Relaxed structures: Pm-3m PrMg(111) on Pn-3m SiC2N4(111)

3 cells of PrMg(111) on 1 of SiC2N4(111), with [11-2] along [10-1]; the film is strained by −1.9% and −1.9% in the plane and +1.0% along its normal. The learned potential PET-MAD placed the film on the substrate, for up to three pairs of terminations. DFT then relaxed up to 6 Å on each side of the interface, with the rest of the substrate held and the rest of the film rigid, and the same atoms of each slab alone.

The interface (20 C, 18 Mg, 40 N, 18 Pr and 10 Si atoms), relaxed in r2SCAN+rVV10:
106
Lattice="9.3895 0 0 -4.6948 8.1316 0 0 0 43.2" pbc="T T F"
N 8.855 0.623 6.727
C 9.133 0.301 7.848
N -1.082 3.932 7.913
N 6.016 3.112 8.039
C 7.15 3.517 8.005
N 1.472 5.182 8.103
Si -0.161 5.287 8.131
N -0.875 6.764 8.13
C 2.371 4.34 8.205
C -0.584 7.964 8.248
N 3.306 3.602 8.254
N 4.302 0.99 8.35
Si 4.575 2.593 8.815
N -4.641 8.079 9.015
N 4.727 2.706 10.453
Si -4.692 8.13 10.639
N 0.006 1.569 11.309
N -3.329 7.33 11.279
N 3.333 7.343 11.285
C 0 2.711 11.669
C 4.695 2.711 11.669
C -2.347 6.776 11.669
C 2.347 6.776 11.669
N 0 3.844 12.07
N -1.366 6.21 12.07
N 1.366 6.21 12.07
Si 0 5.421 12.628
N 4.695 2.711 12.871
N 0 5.421 14.301
Si 4.695 2.711 14.544
N 3.329 1.922 15.102
N 6.061 1.922 15.102
N 4.695 4.288 15.102
C 2.347 1.355 15.503
C 7.042 1.355 15.503
C 0 5.421 15.503
C 4.695 5.421 15.503
N 1.366 0.789 15.903
N 8.024 0.789 15.903
N 4.695 6.554 15.903
Si 0 0 16.461
N 0 5.421 16.705
N 0 0 18.134
Si 0 5.421 18.378
N -1.366 4.632 18.935
N 1.366 4.632 18.935
N 0 6.998 18.935
C 0 0 19.336
C 4.695 0 19.336
C -2.347 4.066 19.336
C 2.347 4.066 19.336
N 3.337 3.445 19.607
N 6.082 3.421 19.657
N 4.678 1.053 19.956
Si 4.69 2.745 20.3
N -4.609 7.993 20.536
N 4.728 2.95 21.985
Si 8.908 0.097 22.108
N -0.713 1.811 22.232
C -1.042 2.989 22.17
N 0.625 6.247 22.231
N -1.319 4.168 22.255
C 1.704 6.798 22.259
N 2.694 7.506 22.333
C 3.534 3.04 22.784
Pr 4.445 0.616 22.943
N -1.952 6.645 23.044
C -2.64 7.784 23.161
N -4.084 7.681 23.304
Pr 5.587 4.763 23.449
Si -0.619 5.496 23.39
Pr 1.429 2.084 23.796
N 3.829 2.882 24.114
Mg 2.667 4.773 25.147
Mg 7.28 2.155 25.34
Mg -1.842 7.349 25.416
Pr 4.293 7.564 25.991
Pr 4.198 2.217 26.307
Pr -0.364 4.69 26.258
Mg 5.894 4.902 27.135
Mg 1.102 7.549 27.061
Mg 1.105 2.037 27.347
Pr 2.69 4.867 28.511
Pr 7.365 2.067 28.561
Pr -2.018 7.508 28.596
Mg 4.237 2.104 29.596
Mg -0.458 4.814 29.596
Mg 4.237 7.525 29.596
Pr 1.107 2.104 30.735
Pr 5.801 4.814 30.735
Pr 1.107 7.525 30.735
Mg 7.367 2.1 31.885
Mg 2.672 4.811 31.885
Mg -2.023 7.521 31.885
Pr 4.237 2.097 33.031
Pr -0.458 4.808 33.031
Pr 4.237 7.518 33.031
Mg 1.111 2.091 34.333
Mg 5.806 4.801 34.333
Mg 1.111 7.512 34.333
Pr 7.373 2.09 35.285
Pr 2.678 4.8 35.285
Pr -2.017 7.511 35.285
Mg 4.245 2.09 36.228
Mg -0.45 4.801 36.228
Mg 4.245 7.511 36.228

The slab of Pn-3m SiC2N4(111) alone (20 C, 40 N and 10 Si atoms), relaxed in r2SCAN+rVV10:
70
Lattice="9.3895 0 0 -4.6948 8.1316 0 0 0 30.24" pbc="T T F"
N 8.855 0.623 6.726
C 9.133 0.301 7.846
N -1.082 3.932 7.911
N 6.016 3.112 8.038
C 7.15 3.517 8.004
N 1.472 5.182 8.102
Si -0.161 5.287 8.129
N -0.875 6.764 8.129
C 2.371 4.34 8.203
C -0.584 7.964 8.247
N 4.302 0.99 8.349
N 3.306 3.602 8.253
Si 4.575 2.593 8.813
N -4.641 8.079 9.013
N 4.727 2.706 10.451
Si -4.692 8.13 10.637
N 0.006 1.569 11.308
N -3.329 7.33 11.278
N 3.333 7.343 11.284
C 0 2.711 11.668
C 4.695 2.711 11.668
C -2.347 6.776 11.668
C 2.347 6.776 11.668
N 0 3.844 12.069
N -1.366 6.21 12.069
N 1.366 6.21 12.069
Si 0 5.421 12.626
N 4.695 2.711 12.87
N 0 5.421 14.299
Si 4.695 2.711 14.543
N 3.329 1.922 15.101
N 6.061 1.922 15.101
N 4.695 4.288 15.101
C 2.347 1.355 15.501
C 7.042 1.355 15.501
C 0 5.421 15.501
C 4.695 5.421 15.501
N 1.366 0.789 15.902
N 8.024 0.789 15.902
N 4.695 6.554 15.902
Si 0 0 16.459
N 0 5.421 16.703
N 0 0 18.132
Si 0 5.421 18.376
N -1.366 4.632 18.934
N 1.366 4.632 18.934
N 0 6.998 18.934
C 0 0 19.334
C 4.695 0 19.334
C -2.347 4.066 19.334
C 2.347 4.066 19.334
N 3.379 3.518 19.596
N 4.729 1.148 19.678
N 6.1 3.505 19.823
Si 4.681 2.716 20.35
N 0.043 0.037 20.54
N 4.502 2.726 22.005
Si 4.647 7.772 22.143
C 3.339 2.37 22.426
N 1.513 5.168 22.392
C 2.485 5.908 22.375
N 3.465 6.574 22.388
Si -0.067 4.872 22.553
N -1.085 6.143 22.567
C -2.223 6.596 22.618
N -3.298 7.083 22.706
N 2.27 2.055 22.823
N -0.664 3.39 22.822
C -0.509 2.181 22.902
N -0.542 0.996 23.034

The strained slab of Pm-3m PrMg(111) alone (18 Mg and 18 Pr atoms), relaxed in r2SCAN+rVV10:
36
Lattice="9.3895 0 0 -4.6948 8.1316 0 0 0 25.6" pbc="T T F"
Pr 1.569 2.345 6.736
Pr 6.215 4.919 6.735
Pr 1.652 7.678 6.737
Mg -1.545 7.699 7.775
Mg 7.849 2.284 7.913
Mg 3.151 4.993 7.957
Pr 4.698 2.223 8.961
Pr -0.014 5.006 8.951
Pr 4.746 7.698 8.951
Mg 1.565 2.297 10.063
Mg 6.251 4.953 10.063
Mg 1.614 7.673 10.066
Pr -1.547 7.692 11.202
Pr 7.843 2.269 11.256
Pr 3.147 4.979 11.273
Mg 4.708 2.258 12.335
Mg 0.013 4.969 12.335
Mg 4.708 7.679 12.335
Pr 1.578 2.258 13.474
Pr 6.273 4.969 13.474
Pr 1.578 7.679 13.474
Mg 7.838 2.255 14.624
Mg 3.143 4.965 14.624
Mg -1.552 7.676 14.624
Pr 4.708 2.252 15.769
Pr 0.013 4.962 15.769
Pr 4.708 7.673 15.769
Mg 1.582 2.245 17.072
Mg 6.277 4.956 17.072
Mg 1.582 7.667 17.072
Pr 7.844 2.244 18.024
Pr 3.149 4.955 18.024
Pr -1.546 7.665 18.024
Mg 4.716 2.244 18.967
Mg 0.022 4.955 18.967
Mg 4.716 7.666 18.967

The interface (20 C, 18 Mg, 40 N, 18 Pr and 10 Si atoms), relaxed in r2SCAN+rVV10:
106
Lattice="9.3895 0 0 -4.6948 8.1316 0 0 0 44.8" pbc="T T F"
N 8.855 0.623 7.057
C 9.133 0.301 8.177
N -1.082 3.932 8.242
C 7.15 3.517 8.334
N 6.016 3.112 8.368
N 1.472 5.182 8.433
C 2.371 4.34 8.534
Si -0.161 5.287 8.46
N -0.875 6.764 8.46
N 3.306 3.602 8.583
C -0.584 7.964 8.578
N 4.302 0.99 8.68
Si 4.575 2.593 9.144
N -4.641 8.079 9.344
N 4.727 2.706 10.782
Si -4.692 8.13 10.968
N 0.006 1.569 11.639
N -3.329 7.33 11.608
N 3.333 7.343 11.615
C 0 2.711 11.999
C 4.695 2.711 11.999
C -2.347 6.776 11.999
C 2.347 6.776 11.999
N 0 3.844 12.399
N -1.366 6.21 12.399
N 1.366 6.21 12.399
Si 0 5.421 12.957
N 4.695 2.711 13.201
N 0 5.421 14.63
Si 4.695 2.711 14.874
N 3.329 1.922 15.431
N 6.061 1.922 15.431
N 4.695 4.288 15.431
C 2.347 1.355 15.832
C 7.042 1.355 15.832
C 0 5.421 15.832
C 4.695 5.421 15.832
N 1.366 0.789 16.233
N 8.024 0.789 16.233
N 4.695 6.554 16.233
Si 0 0 16.79
N 0 5.421 17.034
N 0 0 18.463
Si 0 5.421 18.707
N -1.366 4.632 19.265
N 1.366 4.632 19.265
N 0 6.998 19.265
C 0 0 19.665
C 4.695 0 19.665
C -2.347 4.066 19.665
C 2.347 4.066 19.665
N 4.707 1.133 20.068
N 3.339 3.508 20.052
N 6.083 3.506 20.134
Si 4.694 2.711 20.636
N 0.136 0.003 20.866
N 4.629 2.709 22.341
N 0.859 6.723 22.436
Si 9.138 0.288 22.463
C 1.86 7.38 22.566
N -0.224 4.211 22.656
C -0.036 3.037 22.78
N 2.824 8.102 22.759
N 0.193 1.842 23.021
N -1.805 6.383 22.969
C 3.99 2.173 23.235
C -2.852 6.891 23.192
Si -0.191 5.796 23.517
N -3.973 7.393 23.484
N 3.425 1.693 24.206
Mg 4.235 0.078 25.305
Mg 4.321 6.488 25.275
Mg -1.221 3.672 25.471
Pr 1.217 1.257 25.601
Pr 4.895 3.184 26.053
Pr 1.096 5.768 26.393
Mg 7.208 0.732 26.873
Mg -2.364 6.164 27.122
Mg 2.32 3.221 27.803
Pr 4.152 0.536 28.532
Pr -0.929 3.401 28.524
Pr 3.965 6.219 28.45
Mg 0.899 0.735 29.424
Mg 5.389 3.412 29.566
Mg 0.851 5.963 29.741
Pr 7.073 0.661 30.801
Pr 2.378 3.372 30.801
Pr -2.317 6.082 30.801
Mg 3.943 0.661 31.941
Mg -0.752 3.372 31.941
Mg 3.943 6.082 31.941
Pr 0.817 0.659 33.058
Pr 5.512 3.369 33.058
Pr 0.817 6.08 33.058
Mg 7.079 0.657 34.342
Mg 2.384 3.368 34.342
Mg -2.31 6.078 34.342
Pr 3.95 0.653 35.468
Pr -0.744 3.363 35.468
Pr 3.95 6.074 35.468
Mg 0.825 0.651 36.428
Mg 5.52 3.362 36.428
Mg 0.825 6.072 36.428
Pr 7.087 0.645 37.655
Pr 2.392 3.355 37.655
Pr -2.302 6.066 37.655

The strained slab of Pm-3m PrMg(111) alone (18 Mg and 18 Pr atoms), relaxed in r2SCAN+rVV10:
36
Lattice="9.3895 0 0 -4.6948 8.1316 0 0 0 25.6" pbc="T T F"
Mg 3.974 0.752 6.676
Mg -0.721 3.463 6.676
Mg 3.974 6.174 6.676
Pr 0.848 0.759 7.758
Pr 5.543 3.469 7.758
Pr 0.848 6.18 7.758
Mg 7.109 0.759 8.535
Mg 2.414 3.47 8.535
Mg -2.281 6.181 8.535
Pr 3.979 0.76 9.89
Pr -0.716 3.47 9.89
Pr 3.979 6.181 9.89
Mg 0.846 0.754 11.049
Mg 5.541 3.465 11.049
Mg 0.846 6.175 11.049
Pr 7.108 0.758 12.118
Pr 2.414 3.468 12.118
Pr -2.281 6.179 12.118
Mg 3.978 0.758 13.258
Mg -0.716 3.468 13.258
Mg 3.978 6.179 13.258
Pr 0.853 0.755 14.375
Pr 5.547 3.466 14.375
Pr 0.852 6.176 14.375
Mg 7.115 0.754 15.659
Mg 2.42 3.464 15.659
Mg -2.275 6.175 15.659
Pr 3.986 0.749 16.785
Pr -0.709 3.46 16.785
Pr 3.986 6.17 16.785
Mg 0.86 0.748 17.745
Mg 5.555 3.458 17.745
Mg 0.86 6.169 17.745
Pr 7.122 0.742 18.972
Pr 2.428 3.452 18.972
Pr -2.267 6.162 18.972
